Relaxed structures: P3121 BiPO4(10-10) on I-4 BPO4(100)

2 cells of BiPO4(10-10) on 3 of BPO4(100), with [1-210] along [001]; the film is strained by +0.3% and −4.4% in the plane and +1.2% along its normal. The learned potential PET-MAD placed the film on the substrate, for up to three pairs of terminations. DFT then relaxed up to 6 Å on each side of the interface, with the rest of the substrate held and the rest of the film rigid, and the same atoms of each slab alone.

The strained slab of P3121 BiPO4(10-10) alone (18 Bi, 72 O and 18 P atoms), relaxed in r2SCAN+rVV10:
108
Lattice="0 6.6485 0 -12.9252 0 0 0 0 32" pbc="T T F"
O -1.159 5.345 7.09
O -7.62 5.356 7.082
O -12.236 0.101 8.012
O -5.777 0.111 8.009
O -8.43 2.913 8.063
O -1.962 2.894 8.067
O -11.957 4.27 8.161
O -5.499 4.28 8.168
P -6.504 5.417 8.171
P -0.038 5.406 8.172
Bi -9.274 5.029 8.439
Bi -2.806 5.014 8.455
O -9.57 0.803 8.913
O -3.107 0.788 8.928
Bi -11.867 1.861 9.231
Bi -5.407 1.865 9.232
P -8.721 2.029 9.266
P -2.256 2.014 9.272
O -0.916 5.336 9.504
O -7.39 5.353 9.498
O -7.46 1.607 10.037
O -0.995 1.594 10.045
O -9.581 2.931 10.216
O -3.112 2.926 10.217
O -11.692 0.238 10.722
O -5.235 0.243 10.724
O -9.957 5.231 11.502
O -3.498 5.23 11.497
O -11.851 2.882 11.579
O -5.388 2.882 11.579
P -10.805 6.455 11.888
P -4.344 6.456 11.887
Bi -7.537 6.515 12.133
Bi -1.074 6.515 12.133
O -9.748 0.845 12.311
O -3.285 0.845 12.311
O -7.463 4.157 12.288
O -1 4.157 12.288
Bi -9.676 3.196 12.46
Bi -3.213 3.196 12.46
P -12.883 3.099 12.698
P -6.42 3.099 12.698
O -7.305 1.89 12.998
O -0.843 1.89 12.998
O -11.814 6.196 13.017
O -5.351 6.196 13.017
O -12.042 3.462 13.924
O -5.579 3.462 13.924
O -7.764 6.225 14.373
O -1.302 6.225 14.373
O -9.661 4.536 14.603
O -3.198 4.536 14.603
Bi -11.84 5.167 15.343
Bi -5.378 5.167 15.343
P -8.61 5.388 15.345
P -2.147 5.388 15.345
O -7.567 4.532 16.093
O -1.105 4.532 16.093
O -9.444 6.232 16.323
O -2.981 6.232 16.323
O -11.636 3.473 16.782
O -5.174 3.473 16.782
O -9.893 1.898 17.688
O -3.43 1.898 17.688
O -11.853 6.202 17.675
O -5.391 6.202 17.675
P -10.784 3.103 17.998
P -4.321 3.103 17.998
Bi -7.537 3.191 18.229
Bi -1.074 3.191 18.229
O -7.463 0.832 18.384
O -1 0.832 18.384
O -9.748 4.169 18.407
O -3.285 4.169 18.407
Bi -9.676 6.521 18.556
Bi -3.213 6.521 18.556
P -12.883 6.423 18.794
P -6.42 6.423 18.794
O -11.805 2.867 19.119
O -5.343 2.867 19.119
O -7.277 5.19 19.106
O -0.814 5.19 19.106
O -12.088 0.173 20.047
O -5.625 0.173 20.047
O -7.781 2.802 20.456
O -1.319 2.802 20.456
O -9.706 1.129 20.689
O -3.243 1.129 20.689
Bi -11.704 1.993 21.408
Bi -5.241 1.993 21.408
P -8.762 2.14 21.422
P -2.299 2.14 21.422
O -9.731 3.063 22.123
O -3.268 3.063 22.123
O -7.82 1.36 22.405
O -1.358 1.36 22.405
O -11.661 0.748 23.163
O -5.198 0.748 23.163
O -9.812 5.637 23.203
O -3.35 5.637 23.203
Bi -8.003 6.508 23.946
Bi -1.54 6.508 23.946
P -10.817 6.478 24.113
P -4.354 6.478 24.113
O -9.726 0.705 24.898
O -3.263 0.705 24.898
O -11.772 5.712 24.959
O -5.309 5.712 24.959
